Relaxed structures from a DFT study of Zn on Ge's site at the 90° Shockley partial in Ge (Fd-3m)

They can include metastable forms and reference structures, such as a clean host or a free molecule. Learned potentials proposed many of the starting structures, and made any amorphous part.

The defect in the dipole's cell (Ge575Zn, charge +2), relaxed in r2SCAN:
576
Lattice="19.6782 -19.7375 0.0104 21.9969 19.7375 -0.0297 0 0 16.0607" pbc="T T T"
Ge 20.492 -16.855 0.012
Ge 22.777 -16.018 0.012
Ge 15.71 -13.588 0.008
Ge 22.685 -13.556 0.007
Ge 18.031 -12.752 0.009
Ge 24.967 -12.689 0.004
Ge 11.004 -10.304 0.015
Ge 18.008 -10.281 0.008
Ge 24.947 -10.241 0.002
Ge 20.332 -9.457 0.004
Ge 20.373 -6.99 0.007
Ge 27.282 -6.974 -0.006
Ge 15.729 -6.166 0.001
Ge 22.699 -6.163 0
Ge 29.59 -6.165 0.015
Ge 8.617 -6.144 0.009
Ge 36.342 -3.825 -0.002
Ge 8.533 -3.667 -0.002
Ge 15.835 -3.694 0.003
Ge 22.817 -3.697 0.004
Ge 29.649 -3.712 0.025
Ge 3.834 -2.876 0.02
Ge 18.208 -2.884 0.001
Ge 25.15 -2.868 -0.007
Ge 18.526 -0.429 0.009
Ge 1.125 0.413 0.028
Ge 35.478 2.779 -0.014
Ge 7.668 2.922 -0.006
Ge 21.153 2.867 0.002
Ge 14.356 3.018 0.016
Ge 30.589 3.612 0.034
Ge 23.497 3.699 -0.001
Ge 37.79 3.677 -0.012
Ge 16.658 3.762 0.002
Ge 30.632 6.106 0.024
Ge 16.721 6.199 0.007
Ge 23.612 6.164 0
Ge 32.985 6.925 -0.01
Ge 19.028 6.999 -0.002
Ge 25.951 6.976 0.001
Ge 19.053 9.448 0.003
Ge 25.986 9.447 -0.002
Ge 12.157 9.467 -0.014
Ge 14.459 10.258 0.02
Ge 21.356 10.276 -0.006
Ge 28.317 10.264 0.009
Ge 21.322 12.737 -0.007
Ge 28.294 12.743 -0.005
Ge 16.736 13.485 -0.007
Ge 23.627 13.562 -0.011
Ge 23.526 16.025 -0.014
Ge 18.909 16.827 -0.015
Ge 31.945 -2.889 0.15
Ge 3.491 -0.411 0.081
Ge 7.95 0.451 0.071
Ge 14.437 12.694 0.053
Ge 13.925 0.64 0.275
Ge 32.572 -0.538 0.737
Ge 11.603 0.649 1.305
Ge 34.843 -0.642 1.78
Ge 11.038 3.003 1.84
Ge 12.199 -6.088 1.943
Ge 12.236 -3.582 1.876
Ge 24.347 0.406 1.935
Ge 8.712 7.074 1.937
Ge 17.024 -16.863 2.014
Ge 19.323 -16.024 2.019
Ge 19.217 -13.563 2.014
Ge 26.118 -13.52 1.997
Ge 14.49 -12.806 2.015
Ge 21.523 -12.737 2.011
Ge 14.494 -10.307 2.009
Ge 21.494 -10.275 2.009
Ge 28.376 -10.239 1.982
Ge 16.832 -9.471 2.017
Ge 30.691 -9.482 2.001
Ge 9.838 -9.439 2.024
Ge 23.799 -9.438 2.009
Ge 30.689 -7.06 2.008
Ge 16.873 -6.989 2.021
Ge 23.836 -6.983 2.01
Ge 9.846 -6.929 2.012
Ge 19.218 -6.174 2.014
Ge 26.146 -6.161 2
Ge 5.037 -3.685 2.034
Ge 19.332 -3.704 2.021
Ge 26.249 -3.706 2.006
Ge 35.243 -3.034 2.022
Ge 21.681 -2.877 2.007
Ge 28.56 -2.899 2.036
Ge 7.36 -2.826 2.043
Ge 14.679 -2.82 1.987
Ge 21.976 -0.419 1.99
Ge 28.833 -0.438 1.965
Ge 17.491 0.417 2.038
Ge 39.35 0.41 1.977
Ge 4.257 2.89 2.012
Ge 17.717 2.876 2.015
Ge 24.652 2.863 1.999
Ge 34.148 3.511 1.992
Ge 20.038 3.697 2.009
Ge 27.037 3.652 1.997
Ge 6.504 3.772 1.978
Ge 13.268 3.899 1.996
Ge 34.148 6.037 1.99
Ge 27.123 6.135 2.001
Ge 20.148 6.157 2.008
Ge 13.295 6.305 2.01
Ge 29.481 6.937 2.043
Ge 15.606 7.034 2.012
Ge 22.466 6.989 2.005
Ge 29.503 9.437 2.018
Ge 15.613 9.464 2.024
Ge 22.505 9.455 2.005
Ge 17.912 10.267 2.012
Ge 24.825 10.28 2.002
Ge 17.876 12.71 2.013
Ge 24.802 12.749 2.001
Ge 20.162 13.55 2.002
Ge 27.121 13.582 2.002
Ge 20.058 16.004 1.995
Ge 22.339 16.845 1.992
Ge 22.006 19.308 1.993
Ge 32.976 -6.257 2.091
Ge 15.177 -0.387 2.086
Ge 4.668 0.436 2.086
Ge 31.684 2.76 2.103
Ge 32.957 -3.824 2.151
Ge 7.082 -0.354 2.195
Ge 31.127 0.338 2.455
Ge 11.74 -0.357 3.607
Ge 11.133 -2.767 3.91
Ge 38.192 -0.44 3.949
Ge 27.672 0.385 3.936
Ge 35.795 0.354 3.852
Ge 9.884 3.856 3.861
Ge 9.867 6.281 3.922
Ge 20.498 -16.851 4.028
Ge 22.781 -16.013 4.029
Ge 15.716 -13.587 4.017
Ge 22.677 -13.558 4.02
Ge 18.036 -12.755 4.02
Ge 24.968 -12.728 4.014
Ge 11.004 -10.307 4.026
Ge 18.014 -10.286 4.019
Ge 24.933 -10.279 4.013
Ge 20.335 -9.463 4.016
Ge 27.227 -9.461 3.996
Ge 13.331 -9.434 4.007
Ge 20.375 -6.997 4.018
Ge 27.236 -7.031 4.008
Ge 13.351 -6.929 3.985
Ge 29.546 -6.295 4.01
Ge 22.695 -6.166 4.014
Ge 8.687 -6.056 4.03
Ge 15.713 -6.136 4.025
Ge 29.575 -3.888 4.025
Ge 15.791 -3.653 4.035
Ge 22.808 -3.705 4.013
Ge 8.674 -3.533 4.023
Ge 3.806 -2.885 4.03
Ge 18.185 -2.868 4.028
Ge 25.129 -2.881 4.006
Ge 3.47 -0.42 4.032
Ge 25.358 -0.421 3.985
Ge 1.14 0.421 4.008
Ge 20.872 0.41 4.03
Ge 28.162 2.82 4.037
Ge 35.476 2.822 3.976
Ge 14.29 2.907 3.981
Ge 21.162 2.868 4.016
Ge 7.616 3.021 4.013
Ge 16.602 3.707 4.016
Ge 23.506 3.696 4.004
Ge 37.798 3.68 3.985
Ge 16.698 6.162 4.019
Ge 23.622 6.167 4.009
Ge 32.993 6.92 4.007
Ge 19.01 6.973 4.013
Ge 25.963 6.985 4.002
Ge 12.157 7.075 4.013
Ge 19.044 9.426 4.014
Ge 12.151 9.495 4.02
Ge 26.004 9.466 4.006
Ge 14.465 10.251 4.035
Ge 21.346 10.264 4.012
Ge 28.34 10.305 4.014
Ge 21.315 12.726 4.009
Ge 28.341 12.8 4.006
Ge 16.731 13.51 4.029
Ge 23.617 13.552 4.005
Ge 23.508 16.014 4
Ge 18.91 16.842 4.003
Ge 36.345 -3.787 4.051
Ge 18.502 -0.413 4.087
Ge 14.034 0.444 4.065
Ge 30.603 3.584 4.14
Ge 30.637 6.087 4.079
Ge 14.45 12.677 4.067
Ge 31.804 -2.991 4.182
Ge 8.046 0.632 4.298
Ge 31.226 -0.646 4.751
Ge 10.357 0.639 5.34
Ge 28.907 -0.637 5.762
Ge 10.918 2.982 5.87
Ge 17.005 -16.866 6.031
Ge 19.31 -16.032 6.035
Ge 19.21 -13.568 6.032
Ge 26.113 -13.507 6.037
Ge 14.544 -12.747 6.026
Ge 21.516 -12.746 6.03
Ge 14.521 -10.268 6.013
Ge 21.484 -10.284 6.029
Ge 28.38 -10.254 6.001
Ge 16.853 -9.452 6.024
Ge 23.787 -9.458 6.02
Ge 30.681 -9.457 6.034
Ge 9.838 -9.445 6.036
Ge 16.889 -6.981 6.023
Ge 23.815 -7.006 6.025
Ge 30.68 -7.035 6.043
Ge 9.847 -6.94 6.033
Ge 19.229 -6.171 6.023
Ge 26.12 -6.203 6.015
Ge 12.194 -6.094 6.009
Ge 26.185 -3.764 6.021
Ge 5.019 -3.703 6.029
Ge 19.345 -3.707 6.025
Ge 12.224 -3.591 5.985
Ge 28.485 -3.017 6.007
Ge 21.691 -2.877 6.021
Ge 35.177 -2.926 6.026
Ge 7.324 -2.82 6.02
Ge 34.901 -0.456 5.954
Ge 21.985 -0.421 6.033
Ge 24.314 0.423 6.009
Ge 39.361 0.409 5.95
Ge 4.26 2.902 6.027
Ge 17.701 2.87 6.029
Ge 24.633 2.879 6.022
Ge 13.229 3.742 5.997
Ge 20.032 3.688 6.019
Ge 27.001 3.692 6.016
Ge 34.308 3.663 6.022
Ge 6.514 3.793 6.041
Ge 34.222 6.139 6.012
Ge 13.264 6.189 6.007
Ge 20.145 6.152 6.021
Ge 27.108 6.163 6.019
Ge 8.725 7.049 5.955
Ge 15.572 6.988 6.024
Ge 22.466 6.979 6.016
Ge 29.46 6.973 6.048
Ge 15.596 9.429 6.04
Ge 22.504 9.446 6.017
Ge 29.496 9.46 6.027
Ge 17.902 10.236 6.021
Ge 24.824 10.267 6.014
Ge 17.879 12.679 6.019
Ge 24.796 12.737 6.011
Ge 20.158 13.549 6.014
Ge 27.113 13.567 6.011
Ge 20.066 16.011 6.01
Ge 22.348 16.849 6.01
Ge 22.041 19.319 5.987
Ge 32.982 -6.264 6.082
Ge 32.956 -3.844 6.137
Ge 14.636 -2.818 6.067
Ge 6.8 -0.381 6.128
Ge 4.495 0.432 6.067
Ge 17.321 0.423 6.097
Ge 31.983 2.805 6.13
Ge 14.895 -0.35 6.204
Ge 32.626 0.393 6.432
Ge 10.227 -0.39 7.619
Ge 27.926 0.357 7.847
Ge 10.857 -2.804 7.917
Ge 36.039 0.374 7.931
Ge 9.886 3.843 7.911
Ge 20.491 -16.855 8.046
Ge 22.776 -16.019 8.044
Ge 15.722 -13.571 8.041
Ge 22.682 -13.557 8.039
Ge 18.041 -12.743 8.043
Ge 24.964 -12.693 8.035
Ge 11.006 -10.3 8.045
Ge 18.013 -10.273 8.039
Ge 24.941 -10.246 8.033
Ge 13.342 -9.459 8.024
Ge 20.335 -9.454 8.036
Ge 27.244 -9.429 8.007
Ge 13.377 -6.97 8.001
Ge 20.373 -6.987 8.039
Ge 27.27 -6.986 8.025
Ge 15.731 -6.163 8.032
Ge 22.696 -6.163 8.033
Ge 29.578 -6.184 8.045
Ge 8.618 -6.145 8.039
Ge 36.331 -3.804 8.005
Ge 8.533 -3.667 8.029
Ge 15.836 -3.693 8.035
Ge 22.811 -3.697 8.037
Ge 18.208 -2.883 8.033
Ge 25.141 -2.874 8.026
Ge 18.526 -0.429 8.043
Ge 25.514 -0.425 7.957
Ge 38.342 -0.44 7.985
Ge 20.861 0.41 8.024
Ge 28.201 2.824 7.984
Ge 35.511 2.812 8.034
Ge 7.667 2.921 8.025
Ge 21.152 2.866 8.033
Ge 14.355 3.018 8.047
Ge 23.494 3.698 8.028
Ge 37.814 3.699 8.026
Ge 16.657 3.762 8.033
Ge 30.642 6.099 8.036
Ge 16.72 6.201 8.036
Ge 23.61 6.164 8.029
Ge 9.859 6.266 7.966
Ge 32.994 6.932 8.019
Ge 12.159 7.04 8.008
Ge 19.028 6.995 8.028
Ge 25.948 6.977 8.027
Ge 19.055 9.444 8.031
Ge 25.985 9.449 8.027
Ge 12.157 9.463 8.016
Ge 14.461 10.25 8.047
Ge 21.356 10.276 8.024
Ge 28.316 10.269 8.035
Ge 21.324 12.737 8.022
Ge 28.293 12.747 8.025
Ge 16.73 13.498 8.011
Ge 23.628 13.562 8.02
Ge 23.529 16.026 8.018
Ge 18.903 16.829 8.012
Ge 29.618 -3.738 8.053
Ge 3.836 -2.875 8.052
Ge 3.492 -0.41 8.115
Ge 1.128 0.414 8.065
Ge 7.948 0.45 8.102
Ge 30.612 3.599 8.056
Ge 14.44 12.681 8.077
Ge 31.93 -2.983 8.179
Ge 13.926 0.639 8.306
Ge 32.504 -0.641 8.695
Ge 11.603 0.648 9.335
Ge 34.803 -0.645 9.762
Ge 12.236 -3.582 9.907
Ge 11.038 3.002 9.871
Ge 19.218 -13.562 10.048
Ge 26.117 -13.52 10.028
Ge 14.492 -12.805 10.048
Ge 21.523 -12.736 10.045
Ge 14.495 -10.306 10.04
Ge 21.494 -10.274 10.042
Ge 28.375 -10.241 10.013
Ge 16.833 -9.47 10.049
Ge 30.688 -9.486 10.032
Ge 23.799 -9.438 10.041
Ge 30.686 -7.064 10.041
Ge 23.835 -6.982 10.042
Ge 9.846 -6.93 10.043
Ge 19.218 -6.174 10.047
Ge 26.146 -6.162 10.032
Ge 12.2 -6.088 9.974
Ge 26.248 -3.705 10.037
Ge 35.232 -3.036 10.031
Ge 21.681 -2.877 10.042
Ge 14.68 -2.821 10.019
Ge 21.98 -0.419 10.028
Ge 28.803 -0.435 9.971
Ge 24.354 0.405 9.977
Ge 39.356 0.409 10.022
Ge 4.257 2.89 10.044
Ge 17.716 2.878 10.046
Ge 24.655 2.863 10.025
Ge 34.156 3.516 10.032
Ge 20.038 3.697 10.041
Ge 27.04 3.652 10.015
Ge 6.504 3.771 10.01
Ge 13.268 3.897 10.027
Ge 34.149 6.041 10.023
Ge 27.123 6.136 10.024
Ge 20.148 6.157 10.039
Ge 13.295 6.303 10.041
Ge 15.606 7.033 10.043
Ge 22.467 6.989 10.035
Ge 8.711 7.071 9.968
Ge 29.503 9.438 10.039
Ge 22.505 9.454 10.035
Ge 17.911 10.266 10.034
Ge 24.825 10.279 10.032
Ge 17.876 12.708 10.029
Ge 24.801 12.749 10.031
Ge 20.161 13.549 10.029
Ge 27.121 13.582 10.034
Ge 20.057 16.004 10.019
Ge 22.338 16.844 10.022
Ge 22.01 19.308 10.034
Ge 17.025 -16.864 10.055
Ge 19.323 -16.023 10.056
Ge 9.839 -9.441 10.055
Ge 16.873 -6.989 10.053
Ge 32.982 -6.291 10.121
Ge 5.038 -3.685 10.066
Ge 19.332 -3.703 10.054
Ge 28.561 -2.898 10.069
Ge 7.361 -2.827 10.074
Ge 15.177 -0.388 10.118
Ge 4.67 0.436 10.119
Ge 17.491 0.418 10.071
Ge 31.688 2.778 10.13
Ge 29.48 6.937 10.055
Ge 15.613 9.462 10.055
Ge 32.966 -3.87 10.18
Ge 7.083 -0.354 10.227
Ge 31.094 0.366 10.384
Ge 11.74 -0.358 11.638
Ge 11.133 -2.768 11.941
Ge 35.721 0.31 11.893
Ge 9.884 3.855 11.892
Ge 24.973 -12.721 12.045
Ge 24.941 -10.269 12.044
Ge 20.332 -9.466 12.049
Ge 13.329 -9.439 12.039
Ge 27.237 -9.447 12.027
Ge 20.375 -7 12.05
Ge 27.252 -7.01 12.04
Ge 13.35 -6.932 12.017
Ge 29.566 -6.266 12.044
Ge 22.696 -6.166 12.046
Ge 22.813 -3.704 12.047
Ge 25.137 -2.878 12.04
Ge 38.157 -0.452 11.974
Ge 25.39 -0.421 12.023
Ge 1.145 0.422 12.042
Ge 27.714 0.389 11.982
Ge 35.445 2.786 12.026
Ge 14.29 2.907 12.012
Ge 21.165 2.868 12.046
Ge 7.617 3.021 12.043
Ge 16.602 3.708 12.047
Ge 23.511 3.696 12.033
Ge 37.775 3.659 12.022
Ge 23.624 6.166 12.038
Ge 9.867 6.281 11.953
Ge 32.987 6.913 12.039
Ge 19.009 6.975 12.043
Ge 25.966 6.983 12.031
Ge 12.156 7.073 12.044
Ge 19.042 9.429 12.042
Ge 26.004 9.464 12.035
Ge 21.345 10.264 12.042
Ge 28.341 10.298 12.042
Ge 21.313 12.725 12.038
Ge 28.341 12.795 12.036
Ge 16.734 13.496 12.045
Ge 23.616 13.551 12.036
Ge 23.507 16.012 12.03
Ge 18.91 16.838 12.027
Ge 20.501 -16.851 12.061
Ge 22.784 -16.01 12.061
Ge 15.703 -13.604 12.051
Ge 22.682 -13.553 12.052
Ge 18.027 -12.764 12.053
Ge 11.003 -10.311 12.058
Ge 18.009 -10.293 12.051
Ge 8.686 -6.058 12.061
Ge 15.712 -6.138 12.057
Ge 29.609 -3.845 12.062
Ge 36.352 -3.809 12.053
Ge 15.79 -3.655 12.067
Ge 8.674 -3.535 12.054
Ge 3.806 -2.886 12.062
Ge 18.184 -2.868 12.061
Ge 3.473 -0.42 12.066
Ge 18.504 -0.413 12.12
Ge 14.034 0.444 12.095
Ge 20.876 0.41 12.067
Ge 28.159 2.836 12.058
Ge 30.627 6.103 12.092
Ge 16.698 6.163 12.051
Ge 12.152 9.494 12.051
Ge 14.466 10.246 12.071
Ge 14.451 12.67 12.105
Ge 31.859 -2.965 12.19
Ge 30.579 3.605 12.164
Ge 8.047 0.632 12.329
Ge 31.403 -0.56 12.662
Ge 10.358 0.639 13.37
Ge 29.029 -0.587 13.797
Ge 10.919 2.983 13.901
Ge 14.506 -10.291 14.044
Ge 28.384 -10.246 14.031
Ge 26.134 -6.182 14.047
Ge 12.192 -6.096 14.04
Ge 12.222 -3.592 14.015
Ge 28.521 -2.964 14.043
Ge 34.804 -0.574 13.979
Ge 24.334 0.419 14.045
Ge 39.343 0.398 13.969
Ge 13.229 3.743 14.028
Ge 20.034 3.691 14.049
Ge 34.183 6.083 14.045
Ge 13.264 6.19 14.038
Ge 22.468 6.98 14.046
Ge 8.727 7.054 13.986
Ge 22.504 9.446 14.048
Ge 24.825 10.266 14.044
Ge 17.877 12.679 14.047
Ge 24.795 12.735 14.041
Ge 20.157 13.546 14.044
Ge 27.113 13.563 14.042
Ge 20.061 16.005 14.038
Ge 22.344 16.847 14.038
Ge 22.032 19.316 14.012
Ge 16.997 -16.876 14.06
Ge 19.304 -16.036 14.064
Ge 19.209 -13.573 14.063
Ge 26.117 -13.503 14.067
Ge 14.515 -12.782 14.057
Ge 21.516 -12.745 14.06
Ge 21.487 -10.282 14.059
Ge 16.843 -9.467 14.055
Ge 23.793 -9.451 14.05
Ge 9.836 -9.449 14.067
Ge 30.686 -9.45 14.063
Ge 16.883 -6.992 14.053
Ge 23.826 -6.997 14.055
Ge 30.688 -7.022 14.075
Ge 9.845 -6.942 14.064
Ge 19.226 -6.177 14.054
Ge 32.986 -6.246 14.117
Ge 5.02 -3.706 14.059
Ge 19.345 -3.711 14.056
Ge 26.217 -3.74 14.053
Ge 35.232 -2.977 14.054
Ge 21.693 -2.878 14.053
Ge 7.324 -2.821 14.05
Ge 14.634 -2.819 14.098
Ge 21.998 -0.423 14.065
Ge 4.5 0.433 14.098
Ge 17.319 0.424 14.127
Ge 31.819 2.713 14.148
Ge 4.263 2.904 14.058
Ge 17.703 2.87 14.059
Ge 24.635 2.876 14.053
Ge 34.21 3.574 14.054
Ge 27.002 3.69 14.051
Ge 6.516 3.795 14.072
Ge 20.146 6.155 14.052
Ge 27.108 6.161 14.051
Ge 15.572 6.987 14.058
Ge 29.46 6.967 14.081
Ge 15.595 9.429 14.075
Ge 29.495 9.456 14.058
Ge 17.901 10.237 14.051
Ge 32.966 -3.814 14.178
Ge 6.803 -0.381 14.159
Ge 14.894 -0.35 14.234
Zn 32.606 0.422 14.545
Ge 10.227 -0.389 15.65
Ge 10.857 -2.803 15.947
Ge 35.99 0.336 15.931
Ge 27.975 0.363 15.886
Ge 9.886 3.845 15.941
Ge 27.25 -9.419 16.038
Ge 13.376 -6.972 16.03
Ge 25.546 -0.423 15.992
Ge 38.318 -0.449 16
Ge 20.86 0.411 16.049
Ge 28.193 2.834 16.03
Ge 9.86 6.269 15.996
Ge 12.159 7.043 16.037
Ge 13.339 -9.463 16.054
